Relaxed surfaces of ZrTi2N4 (Fd-3m)

Miller indices refer to the conventional cell with roughly a = 8.7 Å. A slab's termination, or an adsorbate's site, needn't be the most stable one. Unless it was free, the lattice is the bulk crystal's, which may come from another functional.

A (100) slab (48 N, 24 Ti and 12 Zr atoms), relaxed in r2SCAN:
84
Lattice="8.6805 0 0 0 8.6805 0 0 0 28.0208" pbc="T T F"
N 4.215 8.589 8.441
N 2.024 2.116 8.47
N 0.119 4.15 8.463
N 6.263 6.692 8.493
N 8.539 0.145 8.621
Zr 2.012 8.588 8.627
N 6.405 1.989 8.728
Zr 4.236 2.134 8.713
Ti 0.088 2.26 8.737
N 4.086 4.295 8.714
Ti 2.092 4.472 8.746
N 2.231 6.428 8.677
Ti 4.37 6.652 8.738
Ti 6.604 8.667 8.732
Zr 7.566 5.445 9.476
N 6.61 0.12 10.623
N 2.204 4.492 10.637
N 8.551 2.089 10.66
Ti 6.52 2.247 10.668
Ti 4.374 4.395 10.691
N 4.182 6.44 10.658
N 1.923 8.492 10.671
N 4.426 2.315 10.751
N 6.397 4.304 10.801
Ti 2.069 6.513 10.803
Ti 8.633 8.626 10.845
N 8.666 6.575 10.885
Zr 1.066 3.261 11.817
Zr 5.395 7.626 11.792
Ti 4.369 2.214 12.749
N 6.315 2.243 12.784
N 4.352 4.193 12.754
N 1.997 6.587 12.82
N 0.002 8.552 12.793
Ti 2.251 0.036 12.945
Ti 6.508 4.406 12.877
Ti 8.65 6.532 12.907
N 4.159 0.083 12.959
N 2.2 2.028 13.025
N 8.497 4.414 12.994
N 6.506 6.39 13.032
Zr 7.518 1.082 13.98
Zr 3.248 5.423 13.98
N 2.2 0.137 14.936
N 6.506 4.455 14.929
Ti 2.251 2.129 15.016
N 4.159 2.082 15.002
N 8.497 6.431 14.967
N 1.997 4.258 15.141
Ti 8.65 4.313 15.054
Ti 6.508 6.439 15.084
N 0.002 2.293 15.168
N 4.352 6.652 15.207
Ti 4.369 8.631 15.212
N 6.315 8.602 15.177
Zr 1.066 7.584 16.144
Zr 5.395 3.219 16.169
Ti 8.633 2.22 17.116
N 8.666 4.27 17.076
Ti 2.069 4.333 17.158
N 6.397 6.541 17.159
N 4.426 8.53 17.21
N 8.551 0.076 17.301
N 6.61 2.045 17.337
N 1.923 2.353 17.29
N 4.182 4.405 17.303
N 2.204 6.353 17.324
Ti 4.374 6.45 17.27
Ti 6.52 8.598 17.293
Zr 7.566 5.4 18.485
Zr 4.236 0.03 19.248
N 6.405 0.176 19.233
Ti 6.604 2.179 19.229
Ti 4.37 4.193 19.223
Ti 2.092 6.373 19.214
N 4.086 6.55 19.247
Ti 0.088 8.585 19.224
N 8.539 2.02 19.34
Zr 2.012 2.257 19.333
N 2.231 4.417 19.284
N 2.024 0.049 19.491
N 4.215 2.256 19.52
N 6.263 4.154 19.468
N 0.119 6.695 19.498

A (100) slab (24 N, 12 Ti and 6 Zr atoms), relaxed in r2SCAN with the first 14 atoms held:
42
Lattice="6.138 0 0 0 6.138 0 0 0 27.0396" pbc="T T F"
N 1.535 1.681 11.84
N 1.535 4.457 11.84
Ti 0 3.069 11.944
Ti 3.069 3.069 11.944
N 4.604 1.681 12.048
N 4.604 4.457 12.048
Zr 1.535 0 13.029
N 3.216 3.069 14.01
N 5.991 3.069 14.01
Ti 4.604 1.535 14.114
Ti 4.604 4.604 14.114
N 3.216 0 14.218
N 5.991 0 14.218
Zr 1.535 3.069 15.199
N 4.604 1.375 7.538
N 4.604 4.763 7.538
N 1.535 0.778 7.61
N 1.535 5.36 7.61
Ti 3.281 0 7.835
Ti 5.926 0 7.835
Zr 4.604 3.069 8.598
N 0.146 0 9.77
N 2.923 0 9.77
Ti 1.535 1.561 9.786
N 0.184 3.069 9.827
N 2.885 3.069 9.827
Ti 1.535 4.577 9.786
Zr 4.604 0 10.894
Ti 3.128 0 16.215
Ti 6.079 0 16.215
N 4.604 1.385 16.205
N 4.604 4.753 16.205
N 1.535 1.377 16.39
N 1.535 4.761 16.39
Zr 4.604 3.069 17.442
Ti 1.535 1.629 18.272
Ti 1.535 4.509 18.272
N 0.121 0 18.456
N 2.948 0 18.456
N 0.207 3.069 18.537
N 2.862 3.069 18.537
Zr 4.604 0 19.476
